Relaxed surfaces of ZnScAlO4 (Cmcm)

Miller indices refer to the conventional cell with roughly a = 5.7 Å, b = 8.7 Å, c = 6.3 Å. A slab's termination, or an adsorbate's site, needn't be the most stable one. Unless it was free, the lattice is the bulk crystal's, which may come from another functional.

A (110) slab (6 Al, 24 O, 6 Sc and 6 Zn atoms), relaxed in r2SCAN:
42
Lattice="5.208 0 0 0 6.2738 0 0 0 27.7627" pbc="T T F"
O 1.683 0.109 7.771
Al 2.565 1.568 7.824
O 1.683 3.028 7.771
Zn 2.581 4.705 7.762
O 4.446 4.705 7.992
O 4.251 1.568 8.059
Sc 5.164 3.163 9.046
Sc 5.164 6.248 9.046
O 3.42 3.265 10.232
O 3.42 6.146 10.232
O 0.912 4.705 10.261
O 0.739 1.568 10.389
Zn 2.805 1.568 10.824
Al 2.619 4.705 10.806
Al 0.453 1.568 12.167
Zn 0.309 4.705 12.256
O 2.388 4.705 12.591
O 4.813 0.146 12.724
O 4.813 2.991 12.724
O 2.167 1.568 12.752
Sc 3.093 0 13.881
Sc 3.093 3.137 13.881
O 1.373 3.283 15.038
O 4.02 4.705 15.011
O 1.373 6.128 15.038
O 3.798 1.568 15.172
Zn 0.67 1.568 15.507
Al 0.526 4.705 15.595
Zn 3.381 4.705 16.939
Al 3.568 1.568 16.956
O 0.24 4.705 17.374
O 2.767 0.128 17.531
O 0.067 1.568 17.502
O 2.767 3.009 17.531
Sc 1.023 0.026 18.717
Sc 1.023 3.111 18.717
O 1.936 4.705 19.703
O 1.741 1.568 19.77
Al 3.622 4.705 19.939
Zn 3.606 1.568 20.001
O 4.504 3.245 19.991
O 4.504 6.165 19.991

A (112) slab (8 Al, 32 O, 8 Sc and 8 Zn atoms), relaxed in r2SCAN:
56
Lattice="5.208 0 0 -0.9788 11.4003 0 0 0 24.234" pbc="T T F"
O 0.846 0.116 7.436
O 3.311 2.167 7.569
O 3.27 5.623 7.632
O -0.024 7.873 7.799
Al 4.883 1.403 7.973
Zn 1.93 7.162 8.031
Sc 2.323 3.838 8.163
Sc 4.345 9.693 8.246
O 0.549 2.84 8.536
Al 4.588 6.366 8.549
Zn 2.324 0.707 8.585
O 2.513 8.895 8.755
O 0.962 5.586 8.906
O 4.201 0.162 9.08
O 2.892 3.728 10.141
O 3.755 6.657 10.082
O -0.019 9.664 10.093
Zn -0.204 3.42 10.253
Al 1.707 9.173 10.321
O 1.653 1.091 10.409
Sc 2.057 5.643 10.768
Sc 4.179 11.394 10.907
Al 2.607 2.289 11.242
Zn -0.594 7.895 11.236
O 1.419 7.648 11.266
O 2.478 10.322 11.374
O 4.327 1.871 11.531
O 0.347 4.751 11.513
O 1.768 2.676 12.721
O 2.996 5.556 12.703
O 3.866 8.505 12.86
Al 4.716 5.137 12.992
Zn 1.73 10.932 12.998
O -0.283 11.178 12.968
Sc 2.165 7.433 13.327
Sc 0.058 1.783 13.466
O 0.462 6.336 13.825
Al -0.571 9.653 13.913
Zn 2.319 4.006 13.981
O 4.431 3.698 14.093
O 1.154 9.162 14.141
O 3.568 0.77 14.152
O 3.122 7.264 15.154
O 1.152 1.84 15.328
O 3.831 9.932 15.479
Zn -0.209 6.72 15.649
Al 2.734 1.061 15.685
O 1.566 4.586 15.698
Sc 1.999 9.134 15.988
Sc -0.208 3.589 16.071
Zn 0.185 0.265 16.203
Al 2.439 6.024 16.261
O 1.16 10.954 16.435
O 4.053 1.803 16.602
O 4.012 5.259 16.665
O 1.268 7.31 16.798

A (010) slab (6 Al, 24 O, 6 Sc and 6 Zn atoms), relaxed in r2SCAN:
42
Lattice="5.6763 0 0 0 6.2738 0 0 0 28.2311" pbc="T T F"
O 0 3.288 7.511
O 0 6.123 7.511
Zn 0 1.568 7.632
Al 0 4.705 8.411
O 1.412 4.705 9.632
O 4.264 4.705 9.632
O 1.475 1.568 9.932
O 4.202 1.568 9.932
Sc 2.838 3.138 9.911
Sc 2.838 6.273 9.911
Al 0 1.568 10.95
Zn 0 4.705 11.166
O 2.838 3.296 11.878
O 2.838 6.115 11.878
O 0 0.152 12.023
O 0 2.985 12.023
Zn 2.838 1.568 12.653
Al 2.838 4.705 12.878
O 1.463 4.705 14.016
O 4.213 4.705 14.016
Sc 0 0 14.116
Sc 0 3.137 14.116
O 1.463 1.568 14.215
O 4.213 1.568 14.215
Al 2.838 1.568 15.353
Zn 2.838 4.705 15.578
O 0 3.289 16.208
O 0 6.122 16.208
O 2.838 0.159 16.353
O 2.838 2.978 16.353
Zn 0 1.568 17.066
Al 0 4.705 17.281
Sc 2.838 0.001 18.32
Sc 2.838 3.136 18.32
O 1.475 4.705 18.299
O 4.202 4.705 18.299
O 1.412 1.568 18.599
O 4.264 1.568 18.599
Al 0 1.568 19.82
Zn 0 4.705 20.599
O 0 0.151 20.72
O 0 2.986 20.72

A (130) slab (8 Al, 32 O, 8 Sc and 8 Zn atoms), relaxed in r2SCAN:
56
Lattice="6.2738 0 0 0 9.5689 0 0 0 24.2349" pbc="T T F"
O 4.705 1.47 7.594
O 3.237 7.812 7.581
O 6.173 7.812 7.581
O 1.568 1.638 7.748
Zn 1.568 7.234 8.139
Zn 4.705 3.216 8.314
Sc 3.174 0.398 8.376
Sc 6.237 0.398 8.376
Al 1.568 3.21 8.42
Al 4.705 7.422 8.429
O 0.12 4.114 8.7
O 3.017 4.114 8.7
O 4.705 8.966 9.363
O 1.568 9.113 9.441
O 4.705 6.285 9.829
O 3.268 1.637 10.122
O 6.143 1.637 10.122
O 1.568 6.438 10.136
Sc 3.141 5.047 10.629
Sc 6.27 5.047 10.629
Al 1.568 8.096 10.845
Zn 1.568 1.36 10.923
Al 4.705 1.917 11.083
Zn 4.705 8.194 11.111
O 4.705 3.729 11.311
O 1.568 3.889 11.514
O 0.184 8.582 11.807
O 2.952 8.582 11.807
O 3.321 6.038 12.427
O 6.089 6.038 12.427
O 4.705 1.162 12.72
O 1.568 1.321 12.924
Zn 1.568 6.426 13.123
Al 1.568 3.134 13.152
Zn 4.705 3.691 13.312
Al 4.705 6.524 13.39
Sc 0.004 0.004 13.606
Sc 3.133 0.004 13.606
O 0.131 3.414 14.113
O 3.006 3.414 14.113
O 4.705 8.181 14.099
O 1.568 8.335 14.406
O 4.705 5.507 14.793
O 1.568 5.653 14.872
O 3.257 0.937 15.535
O 6.154 0.937 15.535
Al 4.705 1.841 15.815
Al 1.568 7.197 15.806
Zn 1.568 1.835 15.92
Sc 0.037 4.653 15.859
Sc 3.1 4.653 15.859
Zn 4.705 7.386 16.096
O 4.705 3.412 16.486
O 1.568 3.581 16.641
O 0.101 6.807 16.654
O 3.036 6.807 16.654
